Relaxed surfaces of KCaBa6Bi3Te3 (R3)

Miller indices refer to the conventional cell with roughly a = 14.7 Å, c = 9.2 Å. A slab's termination, or an adsorbate's site, needn't be the most stable one. Unless it was free, the lattice is the bulk crystal's, which may come from another functional.

A (01-12) slab (18 Ba, 9 Bi, 3 Ca, 3 K and 9 Te atoms), relaxed in r2SCAN+rVV10 with the first 16 atoms held:
42
Lattice="9.0319 0 0 0 14.7184 0 0 0 28.7554" pbc="T T F"
Ba 2.062 9.882 12.218
Ba 6.564 12.187 12.219
Ba 4.866 3.574 12.83
Ba 0.338 3.778 12.839
Te 2.539 6.425 13.329
Bi 7.034 0.918 13.385
Ba 5.259 8.417 14.32
Ba 0.74 13.676 14.316
Te 8.45 10.208 14.453
Bi 3.955 11.911 14.493
Bi 2.458 1.889 15.032
Te 6.928 5.444 15.001
Ca 4.924 0 15.531
K 0.597 7.359 16.055
Ba 8.133 2.523 16.537
Ba 3.604 4.827 16.537
Ba 0.299 5.048 8.054
Ba 7.821 10.798 8.631
Ba 3.336 11.125 8.719
Bi 1.134 8.286 8.914
Te 5.733 13.483 8.873
Te 2.201 3.069 9.993
Ba 3.809 6.269 10.047
Ba 8.031 1.052 10.056
Bi 6.895 4.514 10.171
Te 0.858 12.729 10.59
Bi 5.462 9.247 10.687
Ca 7.931 7.339 11.108
K 3.562 0.133 11.406
Ba 6.533 11.236 17.093
Ba 1.914 11.07 17.5
Te 8.74 13.881 17.582
Bi 4.101 8.236 17.843
Te 5.437 2.743 18.517
Ba 2.445 1.187 18.595
Ba 6.886 6.015 18.674
Bi 0.939 4.392 18.828
Te 4.308 12.918 19.235
Bi 8.423 9.231 19.426
Ca 1.721 7.212 19.66
K 6.871 0.231 20.178
Ba 5.313 9.956 20.551

A (01-12) slab (18 Ba, 9 Bi, 3 Ca, 3 K and 9 Te atoms), relaxed in r2SCAN+rVV10 with the first 14 atoms held:
42
Lattice="9.0319 0 0 0 14.7184 0 0 0 28.2745" pbc="T T F"
Ba 2.062 9.882 12.219
Ba 6.564 12.187 12.219
Ba 4.866 3.574 12.831
Ba 0.338 3.778 12.839
Te 2.539 6.425 13.33
Bi 7.034 0.918 13.385
Ba 5.259 8.417 14.32
Ba 0.74 13.676 14.316
Te 8.45 10.208 14.453
Bi 3.955 11.911 14.494
Bi 2.458 1.889 15.033
Te 6.928 5.444 15.001
Ca 4.924 0 15.531
K 0.597 7.359 16.056
Ba 0.267 5.091 7.813
Ba 4.804 2.239 8.038
Ba 7.806 10.843 8.531
Ba 3.306 11.116 8.633
Te 5.663 13.713 8.784
Bi 1.053 8.287 8.872
Te 2.206 3.061 9.918
Bi 6.788 4.385 9.906
Ba 3.729 6.39 10.078
Ba 8.25 0.962 10.167
Bi 5.482 9.289 10.535
Te 0.88 12.699 10.496
Ca 7.881 7.316 11.071
K 3.556 14.696 11.756
Ba 8.107 2.538 16.599
Ba 3.611 4.867 16.574
Ba 6.595 11.119 17.36
Ba 2.087 11.188 17.518
Te 8.811 13.929 17.565
Bi 4.209 8.273 17.717
Te 4.432 13.416 18.519
Ba 2.464 1.341 18.651
Te 5.469 3.01 18.673
Bi 0.918 4.501 18.76
Ba 6.918 6.2 18.863
Bi 8.79 9.118 19.13
Ca 2.05 7.195 19.738
K 6.857 0.293 20.156

A (02-21) slab (12 Ba, 6 Bi, 2 Ca, 2 K and 6 Te atoms), relaxed in r2SCAN+rVV10 with the first 11 atoms held:
28
Lattice="10.4722 0 0 -0.129 10.4714 0 0 0 26.1203" pbc="T T F"
Te 0.118 8.915 11.138
Bi 5.402 1.061 11.266
Ca 8.365 2.081 11.55
Ba 7.252 8.492 12.015
Bi 8.058 5.04 12.573
Ba 4.706 4.23 12.985
Ba 0.935 5.862 13.135
Bi 4.113 7.573 13.813
Te 1.559 2.464 13.863
K 0.773 9.581 14.485
Ba 4.622 0.458 14.618
Ba 7.053 0.25 8.187
Bi 9.359 2.569 8.661
Te 6.559 7.504 8.788
K 5.881 4.222 9.144
Ba 9.676 5.89 9.367
Te 2.586 5.033 10.177
Ba 1.768 1.75 10.456
Ba 3.506 8.254 10.485
Te 7.935 10.064 15.32
Ba 8.819 2.991 15.476
Ba 7.137 6.668 15.605
Te 5.515 3.724 16.36
Ca 2.898 7.311 16.692
Bi 0.057 5.872 16.774
Ba 2.343 3.08 17.175
Bi 2.413 10.21 17.632
Ba 9.852 8.976 18.105

A (10-11) slab (12 Ba, 6 Bi, 2 Ca, 2 K and 6 Te atoms), relaxed in r2SCAN+rVV10 with the first 11 atoms held:
28
Lattice="9.0319 0 0 -2.9608 8.5328 0 0 0 29.8716" pbc="T T F"
Ba 6.564 3.061 12.421
Bi 2.458 8.298 12.61
Ba 0.74 5.408 13.476
Ba 2.062 1.074 13.587
Ca 4.924 6.921 13.996
Bi 3.955 3.975 14.522
Te -0.581 2.486 15.349
Ba 5.259 0.874 16.141
Te -0.422 7.187 16.295
Ba 6.409 4.656 17.212
Ba 1.905 4.476 17.307
Te 2.06 6.708 8.136
Ba -0.694 4.887 8.829
Te 5.712 2.795 9.06
Ba 7.525 0.009 9.7
Ba 3.374 0.485 9.806
K 3.527 4.907 10.587
Te 0.776 2.719 10.926
Bi -2.01 6.693 11.603
K 0.51 0.818 18.086
Te 3.861 7.179 18.48
Bi 4.144 2.514 19.277
Ba 0.456 7.489 19.802
Bi -0.502 4.147 19.987
Ba 6.971 1.241 20.925
Ba 5.499 5.478 21.078
Ca 1.813 2.626 21.345
Bi -2.087 8.352 21.965

A (3-1-21) slab (18 Ba, 9 Bi, 3 Ca, 3 K and 9 Te atoms), relaxed in r2SCAN+rVV10 with the first 16 atoms held:
42
Lattice="9.0319 0 0 -0.1495 14.9 0 0 0 28.362" pbc="T T F"
Ba 5.109 8.22 11.93
Ba 6.662 3.431 12.235
Ba 1.913 10.771 12.166
Bi 3.924 5.209 13.48
Te 8.301 8.988 13.553
Ca 1.814 2.889 13.741
Te 0.708 13.549 13.948
Te 5.5 0.587 13.975
Ba 6.415 11.908 14.17
Bi 8.38 4.256 15.138
Bi 3.806 9.794 15.053
Ba 1.756 7.002 15.515
Ba 6.26 7.096 15.697
K 3.409 13.578 16.133
Ba 8.219 0.71 16.196
Ba 5.023 3.26 16.432
Ba 3.442 10.653 8.212
Ba 8.021 3.607 8.275
Bi 0.824 12.392 9.234
Te 5.472 1.848 9.324
Te 6.774 6.419 9.597
Te 2.122 8.035 9.827
Ba 3.546 4.745 9.936
Ca 8.159 9.762 9.868
Bi 0.911 2.543 10.766
Bi 5.44 11.551 10.78
Ba 7.691 14.416 10.939
Ba 3.136 14.62 11.007
K 0.364 6.126 11.944
Ba 0.608 10.85 16.567
Bi 6.919 12.683 17.73
Te 2.414 1.371 17.771
Ca 4.965 10.291 17.967
Ba 0.645 4.24 18.33
Te 3.711 6.317 18.327
Te 8.299 7.794 18.352
Bi 7.159 2.196 19.444
Bi 2.571 11.686 19.536
Ba 4.714 14.561 19.591
Ba 0.186 14.291 19.771
Ba 1.878 8.502 20.183
K 6.255 5.448 20.284

A (4-3-11) slab (24 Ba, 12 Bi, 4 Ca, 4 K and 12 Te atoms), relaxed in r2SCAN+rVV10 with the first 22 atoms held:
56
Lattice="10.4722 0 0 4.9782 16.617 0 0 0 28.204" pbc="T T F"
K 10.987 12.396 11.856
Bi 5.016 16.076 12.649
Ba 3.374 5.953 12.668
Te 7.641 11.929 12.667
Ba 7.049 0.36 12.939
Ba 9.684 8.807 12.907
Bi 3.984 2.437 13.038
Ba 4.235 12.711 13.174
Ba 7.123 4.437 13.319
Te 10.461 5.404 13.433
Bi 13.036 9.462 13.538
Ca 7.979 16.141 13.706
Ba 5.913 9.198 14.498
Te 11.644 14.08 14.823
K 11.116 2.458 15.155
Bi 5.145 6.138 15.948
Te 7.77 1.991 15.966
Ba 8.481 12.632 15.967
Ba 12.156 7.039 16.238
Ba 14.792 15.486 16.206
Bi 9.091 9.116 16.337
Ba 4.364 2.773 16.473
Ba 11.545 12.472 8.045
Te 1.567 0.625 8.386
K 5.829 5.61 8.651
Bi 10.263 9.625 9.311
Ba 13.906 16.26 9.321
Te 2.597 5.354 9.439
Bi 4.095 12.293 9.527
Ba 4.521 1.935 9.61
Ba 6.956 10.262 9.817
Ba 9.797 6.089 9.912
Te 10.541 15.197 9.969
Bi 7.877 2.966 10.109
Ba 7.049 14.464 10.119
Ca 13.221 9.373 10.355
Ba 0.818 2.57 11.137
Te 6.584 7.401 11.479
Ba 12.155 11.081 16.475
Te 5.076 12.081 16.726
Bi 7.71 16.092 16.803
Ca 8.139 6.149 17.003
Te 11.587 4.203 18.119
Ba 11.022 15.856 18.152
K 6.032 9.134 18.431
Te 2.744 9.125 19.21
Bi 10.081 12.604 19.221
Ba 6.78 13.735 19.318
Ba 8.277 2.941 19.433
Ba 4.337 5.692 19.523
Ba 1.768 1.271 19.585
Ba 9.882 9.05 19.78
Ca 13.12 12.567 19.803
Bi 14.344 15.618 19.775
Te 4.991 2.189 19.85
Bi 7.676 6.314 20.056

A (21-31) slab (18 Ba, 9 Bi, 3 Ca, 3 K and 9 Te atoms), relaxed in r2SCAN+rVV10 with the first 14 atoms held:
42
Lattice="9.0319 0 0 0.1495 14.9 0 0 0 28.3385" pbc="T T F"
Ba 8.219 0.336 12.215
Ba 3.604 7.881 12.166
Bi 0.994 9.722 13.529
Te 5.649 13.391 13.458
K 3.558 1.322 13.993
Bi 7.034 3.209 14.008
Bi 2.458 5.121 13.977
Ba 8.133 6.742 14.169
Te 5.49 8.846 14.99
Te 1.007 14.36 15.137
Ba 3.448 11.657 15.518
Ba 7.976 11.548 15.691
Ca 4.924 4.621 15.866
Ba 0.74 3.05 16.173
Ba 0.567 0.227 8.205
Ba 5.163 7.879 8.292
Bi 7.079 2.074 9.294
Te 2.684 5.999 9.296
K 0.797 9.021 9.401
Bi 4.024 10.628 9.75
Ba 5.377 13.966 9.689
Bi 8.53 12.46 9.788
Te 2.457 1.005 10.865
Te 6.988 6.93 10.937
Ba 0.34 4.155 10.951
Ba 4.837 3.878 11.094
Ca 2.032 12.191 11.548
Ba 6.816 10.441 11.872
Ba 6.569 0.481 16.322
Ba 2.367 7.812 16.397
Bi 4.03 2.423 17.894
Te 8.751 5.9 17.853
K 7.045 8.804 18.276
Bi 5.48 12.448 18.336
Ba 2.506 14.388 18.315
Bi 0.993 11.043 18.533
Te 8.687 1.392 19.466
Ba 6.475 4.072 19.533
Te 4.302 6.843 19.465
Ca 8.059 13.174 19.68
Ba 2.001 4.34 19.766
Ba 3.71 10.178 20.154

A (2-1-13) slab (24 Ba, 12 Bi, 4 Ca, 4 K and 12 Te atoms), relaxed in r2SCAN+rVV10 with the first 18 atoms held:
56
Lattice="9.0319 0 0 -2.9608 22.496 0 0 0 28.1735" pbc="T T F"
Te -2.103 22.311 12.554
Ba 0.74 15.814 13.127
K 3.558 1.897 13.222
Bi 2.458 18.828 13.268
Ba 4.866 5.614 13.609
Ba 0.338 5.816 13.578
Te 2.539 8.508 13.551
Bi 3.955 14.115 13.64
Te -0.581 12.436 13.928
Ba 5.259 10.653 14.141
Ca 4.924 17.07 14.12
Ba 3.604 22.001 14.181
Ba -0.898 19.739 14.622
Bi 7.034 3.115 14.662
Te 6.928 7.867 15.38
Ba 0.74 1.369 15.953
K 0.597 9.948 16.047
Bi 2.458 4.384 16.093
Te 5.799 14.467 7.844
Ba -1.19 11.789 8.132
Ba 3.373 12.157 8.166
Ba -0.679 16.764 8.513
Te 2.038 18.744 8.478
Ba 0.371 6.078 8.693
Bi 1.191 9.426 8.902
Te 0.892 14 9.756
K 3.631 16.257 10.113
Ba 3.878 7.697 10.352
Bi 5.49 10.755 10.509
Ba 4.557 20.063 10.646
Te 5.656 0.414 10.884
Bi 6.955 6.025 10.875
Ba 0.411 20.405 10.871
Te 2.294 4.61 11.026
Ca -1.048 8.962 11.192
Ba 8.133 2.559 11.389
Ba 6.561 13.977 11.37
Bi -2.036 17.585 11.627
Ba 2.084 11.65 11.947
Ba 6.524 14.012 16.281
Te -0.316 16.677 16.269
Bi 0.846 22.09 16.488
Te 5.476 20.478 16.592
Ba 1.903 13.96 16.698
Ca 4.784 2.425 16.763
Ba 2.468 18.972 16.879
Ba 3.442 7.596 16.99
Ba -0.621 5.368 17.399
Bi 4.046 11.227 17.639
Te 4.306 16.107 18.009
K -2.144 18.282 18.63
Ba 6.941 9.559 18.697
Bi -0.619 12.677 19.039
Bi 0.813 7.805 19.215
Ca 1.678 10.68 19.643
Ba 5.243 13.537 19.943

A (13-41) slab (24 Ba, 12 Bi, 4 Ca, 4 K and 12 Te atoms), relaxed in r2SCAN+rVV10 with the first 23 atoms held:
56
Lattice="10.4722 0 0 4.9782 16.617 0 0 0 28.0947" pbc="T T F"
Ba 4.706 0.951 11.476
Ba 12.285 9.2 11.605
Ba 9.6 13.473 11.837
Te 6.537 15.615 11.752
Ba 7.252 5.301 11.897
Ba 0.935 2.452 12.132
Bi 5.273 8.423 12.145
Te 13.006 12.596 12.15
Ca 8.236 9.302 12.735
Bi 4.113 3.862 13.315
Ba 13.846 15.644 13.597
Te 10.461 15.917 14.498
K 11.245 5.557 14.585
Bi 7.929 11.788 14.639
Ba 4.577 10.889 14.775
Ba 7.178 2.521 14.904
Ba 4.493 6.794 15.136
Te 11.902 8.936 15.051
Ba 7.123 15.239 15.196
Bi 10.639 1.744 15.444
Te 7.899 5.917 15.449
Ba 11.278 12.39 15.431
Ca 3.129 2.623 16.034
K 5.723 2.107 7.834
Bi 13.023 8.528 8.186
Te 4.678 13.25 8.165
Ba 11.956 11.906 8.277
Te 6.889 5.664 8.414
Ba 9.791 7.731 8.423
Ba 7.204 15.546 8.404
Ba 9.643 3.596 8.789
Ba 5.777 9.328 8.756
Te 2.417 2.426 8.889
Bi 10.529 15.188 8.859
Ca 13.462 15.248 9.844
Ba 3.534 5.673 9.959
Bi 9.049 10.575 10.022
Bi 8.11 1.704 11.195
Te 10.631 5.878 11.214
K 5.855 12.242 11.267
Bi 14.561 13.901 16.671
Ba 8.791 9.004 16.928
Ba 10.017 4.344 18.04
Te 5.244 9.503 18.012
K 11.146 15.361 18.007
Bi 3.071 4.926 18.111
Ba 7.419 12.571 18.209
Ba 10.024 0.178 18.332
Te 7.176 2.262 18.574
Te 7.871 16.222 18.551
Ba 12.316 8.251 18.693
Ca 13.699 11.855 18.734
Ba 6.372 6.074 18.754
Bi 10.687 11.626 18.783
Bi 9.356 7.109 19.773
Ba 4.167 2.321 19.962

A (3-2-12) slab (24 Ba, 12 Bi, 4 Ca, 4 K and 12 Te atoms), relaxed in r2SCAN+rVV10 with the first 19 atoms held:
56
Lattice="10.4722 0 0 5.1071 16.4962 0 0 0 28.2499" pbc="T T F"
Bi 4.113 10.53 11.627
Ba 4.706 7.098 11.902
Te 10.719 1.024 11.988
Te 7.899 13.454 12.102
Ba 7.381 0.901 12.953
Te 12.031 5.701 13.295
Ba 7.178 10.411 13.703
Ca 13.601 11.17 14.546
Ba 4.622 4.039 14.648
Bi 10.639 10.113 14.601
Bi 13.294 14.301 14.578
Ba 8.868 6.831 14.754
Ba 6.171 15.259 14.85
Bi 4.241 0.6 14.95
K 0.902 2.718 14.95
Ba 9.942 13.664 15.226
Te 5.483 7.59 15.311
Te 8.028 3.524 15.425
Ba 12.617 7.467 16.276
Bi 5.62 13.308 7.961
Bi 3.042 0.951 8.103
Ba 10.006 7.301 8.073
Bi 9.216 3.93 8.222
Ba 13.674 10.776 8.256
Ba 10.24 0.38 8.355
Ba 6.262 1.839 8.397
K 5.997 5.836 8.382
Ca 8.607 14.335 8.405
Te 10.347 10.926 8.624
Te 2.822 7.202 8.85
Ba 7.194 10.855 9.764
Ba 2.005 3.839 9.937
Te 11.939 15.495 10.045
Ca 8.452 4.521 11.198
Bi 8.076 7.687 11.185
Ba 4.512 14.023 11.219
Bi 5.413 3.558 11.324
Ba 3.622 0.329 11.498
Ba 11.418 8.694 11.539
K 11.229 12.594 11.614
Te 6.918 12.228 16.813
Ba 7.279 0.377 17.026
Ba 14.135 13.315 17.936
Ca 3.498 1.652 17.987
Bi 2.636 4.616 18.044
Ba 10.069 10.551 17.952
Bi 0.438 0.124 18.118
Ba 6.144 5.271 18.091
K 6.153 9.234 18.248
Bi 9.169 7.165 18.51
Ba 9.743 3.458 18.586
Te 10.878 13.952 18.605
Te 13.366 9.913 18.73
Ba 7.707 14.362 19.299
Te 6.287 2.302 19.523
Ba 12.092 7.075 20.168
